Relaxed surfaces of TaZn2AgNa2O6 (C2/m)

Miller indices refer to the conventional cell with roughly a = 5.4 Å, b = 9.3 Å, c = 5.7 Å, beta = 108.3°. A slab's termination, or an adsorbate's site, needn't be the most stable one. Unless it was free, the lattice is the bulk crystal's, which may come from another functional.

A (11-1) slab (3 Ag, 6 Na, 18 O, 3 Ta and 6 Zn atoms), relaxed in r2SCAN with the first 12 atoms held:
36
Lattice="5.3508 0 0 1.7899 6.2994 0 0 0 26.6438" pbc="T T F"
O 4.611 4.768 11.529
Na 1.818 0.641 11.99
Zn 2.778 3.772 11.957
O 0.982 2.861 12.603
O 1.791 5.473 12.734
Ag 4.566 1.38 13.322
Ta 5.461 4.53 13.322
O 3.78 3.587 13.91
O 4.589 6.199 14.041
Na 1.963 2.12 14.654
Zn 2.793 5.288 14.687
O 6.311 4.292 15.115
O 1.615 2.466 7.517
Na 6.073 4.603 7.835
Zn 5.395 1.628 8.122
O 3.807 0.662 8.451
O 4.232 3.385 8.553
Ta 2.722 2.253 9.069
Ag 3.545 5.4 9.194
O 1.173 1.109 9.832
O 1.732 3.808 9.97
Na 6.335 6.135 10.571
Zn 5.398 3.011 10.705
O 3.63 2.085 10.964
O 5.501 0.676 15.679
Zn 5.523 6.049 15.938
Na 4.587 2.925 16.073
O 3.839 5.252 16.673
O 2.608 1.651 16.812
Ag 2.026 3.66 17.449
Ta 1.058 0.508 17.575
O 6.689 5.675 18.091
O 5.324 2.098 18.193
Zn 3.736 1.132 18.522
Na 4.848 4.457 18.809
O 2.166 0.294 19.127

A (10-1) slab (5 Ag, 10 Na, 30 O, 5 Ta and 10 Zn atoms), relaxed in r2SCAN:
60
Lattice="6.5487 0 0 0 9.2361 0 0 0 24.5396" pbc="T T F"
O 3.81 0 7.473
Na 1.846 1.569 7.515
Na 1.846 7.668 7.515
O 3.629 3.206 7.64
Ag 1.668 4.618 7.558
O 3.629 6.03 7.64
O 6.291 3.158 7.724
O 6.291 6.078 7.724
Zn 4.981 1.513 7.796
Zn 4.981 7.723 7.796
O 0.118 0 7.997
Ta 4.926 4.618 7.963
O 4.966 4.618 9.822
Ta 0.052 0 9.926
Ag 3.275 0 9.862
O 5.223 1.499 9.929
O 5.223 7.737 9.929
Zn 0.05 3.041 10.003
Na 3.196 2.962 10.013
Zn 0.05 6.195 10.003
Na 3.196 6.274 10.013
O 1.401 1.49 10.06
O 1.401 7.746 10.06
O 1.378 4.618 10.246
O 0.026 0 11.978
O 0.104 3.144 12.22
O 0.104 6.092 12.22
Zn 1.463 1.482 12.27
Na 4.737 1.551 12.27
O 2.821 3.144 12.319
Ta 1.463 4.618 12.27
Ag 4.737 4.618 12.27
O 2.821 6.092 12.319
Na 4.737 7.685 12.27
Zn 1.463 7.754 12.27
O 2.899 0 12.561
O 1.547 4.618 14.294
O 1.524 1.49 14.479
Zn 2.875 3.041 14.537
Na 6.278 2.962 14.526
Zn 2.875 6.195 14.537
Na 6.278 6.274 14.526
O 1.524 7.746 14.479
Ta 2.873 0 14.613
O 4.251 1.499 14.61
O 4.251 7.737 14.61
Ag 6.198 0 14.678
O 4.508 4.618 14.718
O 2.807 0 16.543
Ta 4.547 4.618 16.577
Zn 4.493 1.513 16.744
Zn 4.493 7.723 16.744
O 3.183 3.158 16.816
O 3.183 6.078 16.816
O 5.844 3.206 16.9
O 5.844 6.03 16.9
Na 1.079 1.569 17.024
Ag 1.257 4.618 16.981
Na 1.079 7.668 17.024
O 5.664 0 17.066

A (131) slab (5 Ag, 10 Na, 30 O, 5 Ta and 10 Zn atoms), relaxed in r2SCAN:
60
Lattice="7.2361 0 0 3.3467 8.4819 0 0 0 24.3091" pbc="T T F"
O 7.081 1.956 7.432
Na 2.322 1.104 7.464
Na 8.366 4.009 7.462
Ag 6.941 6.925 7.47
O 4.612 7.518 7.536
O 5.834 4.466 7.589
O 3.446 3.098 7.688
O 4.814 0.643 7.843
Zn 4.219 5.644 7.793
Zn 10.076 8.337 7.77
O 9.258 6.155 7.886
Ta 5.3 2.637 7.963
Ag 7.686 1.904 9.748
O 5.284 2.695 9.837
O 3.875 5.408 9.793
Ta 9.227 6.17 9.845
Zn 4.559 0.386 9.906
Zn 3.212 3.345 9.905
Na 5.04 7.576 9.9
O 9.889 8.04 9.887
O 8.6 4.249 9.969
Na 6.277 4.819 10.029
O 7.351 6.857 10.015
O 2.681 1.261 10.128
O 9.214 6.149 11.909
O 4.513 0.564 12.045
Na 5.665 2.673 12.134
O 3.24 3.171 12.061
Zn 8.565 4.125 12.125
Ta 2.633 1.277 12.155
Ag 4.306 5.518 12.155
Zn 7.284 6.91 12.184
O 5.373 7.865 12.248
Na 10.184 8.363 12.175
O 7.989 1.989 12.264
O 6.635 4.887 12.401
O 2.586 1.292 14.181
O 8.498 4.178 14.294
Na 9.572 6.217 14.28
O 7.249 6.786 14.34
Zn 7.943 2.167 14.403
O 5.96 2.995 14.423
Na 3.573 3.46 14.409
Zn 5.4 7.69 14.404
Ta 6.622 4.866 14.464
O 4.738 5.628 14.516
O 3.329 8.34 14.473
Ag 4.816 0.65 14.561
Ta 10.549 8.398 16.346
O 6.592 4.881 16.423
O 7.688 1.911 16.466
Zn 5.773 2.698 16.539
Zn 4.394 5.392 16.516
O 5.167 7.937 16.621
O 2.778 6.569 16.72
Na 2.944 1.45 16.845
O 4.001 3.517 16.773
Ag 1.672 4.111 16.839
Na 7.483 7.026 16.847
O 5.421 0.597 16.877

A (110) slab (6 Ag, 12 Na, 36 O, 6 Ta and 12 Zn atoms), relaxed in r2SCAN with the first 26 atoms held:
72
Lattice="7.2361 0 0 0.7136 8.4842 0 0 0 28.3355" pbc="T T F"
Ag 2.302 0.64 11.928
Ag 6.276 4.883 11.928
O 4.609 0.186 12.476
O 1.348 4.428 12.476
Zn 3.315 3.674 12.669
Zn 7.29 7.916 12.669
O 5.229 2.834 13.076
O 1.967 7.076 13.076
Na 0.377 2.444 13.391
Na 4.352 6.686 13.391
O 2.721 1.955 13.91
O 6.696 6.197 13.91
Ta 4.603 1.281 14.168
Ta 1.342 5.523 14.168
O 6.485 0.607 14.425
O 3.224 4.849 14.425
Na 1.593 0.118 14.945
Na 5.568 4.36 14.945
O 0.716 3.97 15.259
O 4.691 8.212 15.259
Zn 2.63 3.13 15.667
Zn 6.605 7.372 15.667
O 4.597 2.376 15.86
O 1.336 6.618 15.86
Ag 6.905 1.921 16.407
Ag 3.643 6.164 16.407
Ag 1.865 3.111 7.563
O 4.099 3.059 8.037
O 0.946 7.332 8.037
Zn 5.848 2.331 8.44
O 0.447 1.719 8.508
Zn 2.651 6.575 8.463
O 4.456 5.944 8.631
Na 6.88 5.619 8.692
Na 3.22 1.121 8.971
O 2.068 4.793 9.322
O 5.368 0.593 9.395
Ta 0.023 0.014 9.537
Ta 4.035 4.31 9.611
O 5.943 3.843 9.829
O 2.658 8.045 9.937
Na 0.963 3.102 10.474
Na 4.976 7.327 10.47
O 7.421 6.961 10.746
O 3.505 2.721 10.793
Zn 1.953 6.047 11.228
O 7.196 1.13 11.347
Zn 5.267 1.767 11.255
O 3.886 5.368 11.358
O 2.01 1.432 16.989
O 6.034 5.678 16.978
Zn 3.939 0.795 17.08
Zn 0.731 4.999 17.108
O 6.415 8.326 17.542
O 2.498 4.085 17.589
Na 4.943 3.719 17.866
Na 1.721 7.944 17.862
O 7.262 3.001 18.398
O 3.977 7.203 18.506
Ta 5.885 6.736 18.725
Ta 1.947 2.548 18.798
O 3.838 1.969 18.94
O 0.615 6.253 19.013
Na 5.986 1.441 19.365
Na 3.04 5.428 19.644
O 5.463 5.102 19.705
O 1.523 0.843 19.828
Zn 3.358 0.231 19.896
Zn 7.269 4.471 19.872
O 1.738 3.714 20.298
O 5.821 7.987 20.299
Ag 0.819 7.935 20.773
